Relaxed crystal structures

Mn16TeSe15 (I-43m), relaxed in HSE06:
{"group": "I-43m", "cell": {"a": 11.877}, "sites": [["Te", "2a", 0, 0, 0], ["Se", "6b", 0, 0.5, 0.5], ["Se", "24g", 0.2523, 0.2523, -0.0003], ["Mn", "8c", 0.1327, 0.1327, 0.1327], ["Mn", "24g", 0.3761, 0.3761, 0.1254]]}

CuMn15Se15I (Cm), relaxed in HSE06:
{"group": "Cm", "cell": {"a": 11.911, "b": 16.721, "c": 10.257, "beta": 125.47}, "sites": [["I", "2a", 0.0012, 0, 0.0017], ["Se", "2a", 0.4999, 0, 0.9919], ["Se", "4b", 0.2497, 0.25, 0.5003], ["Se", "2a", 0.2555, 0, 0.5117], ["Se", "2a", 0.7457, 0, 0.4955], ["Se", "4b", 0.0011, 0.2518, -0.0002], ["Se", "4b", 0.3776, 0.1266, 0.2502], ["Se", "4b", 0.8752, 0.125, 0.2536], ["Se", "4b", 0.1265, 0.1273, 0.7505], ["Se", "4b", 0.6177, 0.1211, 0.7464], ["Mn", "2a", 0.2845, 0, 0.2898], ["Mn", "2a", 0.743, 0, 0.2425], ["Mn", "4b", 0.4995, 0.2471, 0.7475], ["Cu", "2a", 0.4985, 0, 0.7506], ["Mn", "2a", -0.0005, 0, 0.719], ["Mn", "4b", 0.2501, 0.2499, 0.2524], ["Mn", "4b", 0.6266, 0.1263, 0.5056], ["Mn", "4b", 0.1283, 0.124, 0.5006], ["Mn", "4b", 0.3788, 0.1211, -0.0004], ["Mn", "4b", 0.8545, 0.1406, -0.0053]]}

KMn15Se15I (Cm), relaxed in HSE06:
{"group": "Cm", "cell": {"a": 11.982, "b": 17.055, "c": 10.405, "beta": 125.13}, "sites": [["I", "2a", 0.9927, 0, 0.9912], ["Se", "2a", 0.4984, 0, 0.0432], ["Se", "4b", 0.2528, 0.2469, 0.4994], ["Se", "2a", 0.2045, 0, 0.4545], ["Se", "2a", 0.7483, 0, 0.5045], ["Se", "4b", 0.0056, 0.2556, 0.0011], ["Se", "4b", 0.3767, 0.1277, 0.2571], ["Se", "4b", 0.8677, 0.126, 0.2483], ["Se", "4b", 0.129, 0.1234, 0.7492], ["Se", "4b", 0.6413, 0.1456, 0.7469], ["Mn", "2a", 0.2724, 0, 0.2704], ["Mn", "2a", 0.7489, 0, 0.2566], ["Mn", "4b", 0.5004, 0.2545, 0.7475], ["K", "2a", 0.4964, 0, 0.7514], ["Mn", "2a", 0.0007, 0, 0.7205], ["Mn", "4b", 0.2492, 0.2498, 0.2523], ["Mn", "4b", 0.6304, 0.1297, 0.4985], ["Mn", "4b", 0.1179, 0.127, 0.4923], ["Mn", "4b", 0.3745, 0.1245, 0.0077], ["Mn", "4b", 0.8657, 0.1456, 0.0042]]}

CuMn15Se15At (Cm), relaxed in HSE06:
{"group": "Cm", "cell": {"a": 11.861, "b": 16.798, "c": 10.27, "beta": 125.25}, "sites": [["At", "2a", 0.0013, 0, 0.002], ["Se", "2a", 0.4999, 0, 0.9918], ["Se", "4b", 0.2497, 0.2499, 0.5005], ["Se", "2a", 0.2552, 0, 0.5123], ["Se", "2a", 0.7451, 0, 0.4944], ["Se", "4b", 0.0013, 0.252, -0.0001], ["Se", "4b", 0.3787, 0.1271, 0.251], ["Se", "4b", 0.8743, 0.1252, 0.2545], ["Se", "4b", 0.1272, 0.1278, 0.75], ["Se", "4b", 0.6161, 0.1214, 0.7453], ["Mn", "2a", 0.2909, 0, 0.2957], ["Mn", "2a", 0.7414, 0, 0.241], ["Mn", "4b", 0.4992, 0.2471, 0.7471], ["Cu", "2a", 0.4981, 0, 0.7504], ["Mn", "2a", 1.0002, 0, 0.7134], ["Mn", "4b", 0.2498, 0.2496, 0.2529], ["Mn", "4b", 0.6272, 0.1264, 0.5062], ["Mn", "4b", 0.1281, 0.1242, 0.4999], ["Mn", "4b", 0.379, 0.1213, 0.9998], ["Mn", "4b", 0.8513, 0.1432, 0.9953]]}

NaMn15Se15At (C2), relaxed in HSE06:
{"group": "C2", "cell": {"a": 16.909, "b": 12.054, "c": 9.422, "beta": 116.91}, "sites": [["Na", "2a", 0, 0, 0], ["Mn", "2a", 0, 0.494, 0], ["Mn", "4c", 0.062, 0.2513, 0.7454], ["Mn", "4c", 0.0742, 0.7231, 0.7851], ["Mn", "4c", 0.125, 0.4953, 0.4975], ["Mn", "4c", 0.1431, 0.0178, 0.5048], ["Mn", "4c", 0.1869, 0.2508, 0.2493], ["Mn", "4c", 0.1887, 0.7473, 0.2484], ["Mn", "4c", 0.249, 0.4912, 0.9985], ["Se", "2b", 0, 0.378, 0.5], ["Se", "4c", 0.0647, 0.6197, 0.2484], ["Se", "4c", 0.0667, 0.1373, 0.2665], ["Se", "4c", 0.1234, 0.3722, 0.9984], ["Se", "4c", 0.1323, 0.8631, 0.0002], ["Se", "4c", 0.189, 0.1238, 0.7607], ["Se", "4c", 0.1926, 0.6163, 0.7488], ["Se", "4c", 0.2496, 0.8722, 0.4983], ["At", "2b", 0, 0.8696, 0.5]]}

CuMn14Se14At (I-4), relaxed in r2SCAN:
{"group": "I-4", "cell": {"a": 9.265, "c": 17.644}, "sites": [["At", "2a", 0, 0, 0], ["Cu", "2d", 0, 0.5, 0.75], ["Mn", "8g", 0.2337, 0.1095, 0.0981], ["Mn", "4f", 0, 0.5, 0.0834], ["Mn", "8g", 0.3975, 0.7009, 0.0846], ["Mn", "8g", 0.1001, 0.8037, 0.2492], ["Se", "4e", 0, 0, 0.334], ["Se", "8g", 0.405, 0.2014, -0.0008], ["Se", "8g", 0.3083, 0.8967, 0.1714], ["Se", "8g", 0.1003, 0.3031, 0.1683]]}

AgMn12Se12At (P1), relaxed in HSE06:
{"group": "P1", "cell": {"a": 9.396, "b": 9.464, "c": 9.466, "alpha": 107.31, "beta": 107.5, "gamma": 107.27}, "sites": [["At", "1a", -0.0005, 0.0013, 0.0002], ["Ag", "1a", 0.5558, 0.1701, 0.0198], ["Mn", "1a", 0.2886, 0.2888, 0.2876], ["Mn", "1a", 0.7544, 0.8429, 0.1087], ["Mn", "1a", 0.8454, 0.1132, 0.7558], ["Mn", "1a", 0.1061, 0.7563, 0.8407], ["Mn", "1a", 0.7126, 0.6351, 0.4036], ["Mn", "1a", 0.6358, 0.4038, 0.716], ["Mn", "1a", 0.4018, 0.7158, 0.635], ["Mn", "1a", 0.021, 0.5568, 0.1696], ["Mn", "1a", 0.1702, 0.0168, 0.5552], ["Mn", "1a", 0.9412, 0.3236, 0.4772], ["Mn", "1a", 0.481, 0.9436, 0.3276], ["Mn", "1a", 0.3263, 0.4809, 0.9452], ["Se", "1a", 0.4653, 0.3973, 0.1596], ["Se", "1a", 0.3875, 0.1542, 0.4674], ["Se", "1a", 0.1528, 0.4665, 0.3876], ["Se", "1a", 0.5309, 0.6107, 0.8404], ["Se", "1a", 0.6126, 0.8435, 0.536], ["Se", "1a", 0.8389, 0.5298, 0.6086], ["Se", "1a", 0.3017, 0.9179, 0.7588], ["Se", "1a", 0.7755, 0.3168, 0.9237], ["Se", "1a", 0.9253, 0.7652, 0.3087], ["Se", "1a", 0.6945, 0.0746, 0.2416], ["Se", "1a", 0.2339, 0.6948, 0.0784], ["Se", "1a", 0.083, 0.2345, 0.6907]]}

CuMn15Se15Br (Cm), relaxed in HSE06:
{"group": "Cm", "cell": {"a": 11.877, "b": 16.671, "c": 10.23, "beta": 125.48}, "sites": [["Br", "2a", 0.0004, 0, 0.0006], ["Se", "2a", 0.4998, 0, 0.9922], ["Se", "4b", 0.2496, 0.2501, 0.5004], ["Se", "2a", 0.2547, 0, 0.5089], ["Se", "2a", 0.7474, 0, 0.4987], ["Se", "4b", 0.001, 0.2502, -0.0001], ["Se", "4b", 0.375, 0.1259, 0.2486], ["Se", "4b", 0.8761, 0.1243, 0.2523], ["Se", "4b", 0.1255, 0.1265, 0.7519], ["Se", "4b", 0.6198, 0.1203, 0.7479], ["Mn", "2a", 0.2727, 0, 0.2779], ["Mn", "2a", 0.7435, 0, 0.2441], ["Mn", "4b", 0.5005, 0.2465, 0.7482], ["Cu", "2a", 0.4977, 0, 0.7498], ["Mn", "2a", 0.9995, 0, 0.7307], ["Mn", "4b", 0.2505, 0.2505, 0.252], ["Mn", "4b", 0.625, 0.1259, 0.5044], ["Mn", "4b", 0.1283, 0.1237, 0.502], ["Mn", "4b", 0.3788, 0.1219, 0.9995], ["Mn", "4b", 0.8598, 0.135, 0.9949]]}

AgMn12Se12At (R3), relaxed in HSE06:
{"group": "R3", "cell": {"a": 15.216, "c": 10.35}, "sites": [["At", "3a", 0, 0, 0.0039], ["Ag", "3a", 0, 0, 0.3112], ["Mn", "9b", 0.8559, 0.7987, 0.9043], ["Mn", "9b", 0.132, 0.1812, 0.5842], ["Mn", "9b", 0.3083, 0.2314, 0.253], ["Mn", "9b", 0.6928, 0.7709, 0.2492], ["Se", "9b", 0.137, 0.1911, 0.34], ["Se", "9b", 0.8701, 0.8214, 0.6615], ["Se", "9b", 0.3078, 0.231, 0.0046], ["Se", "9b", 0.6892, 0.7671, 0]]}
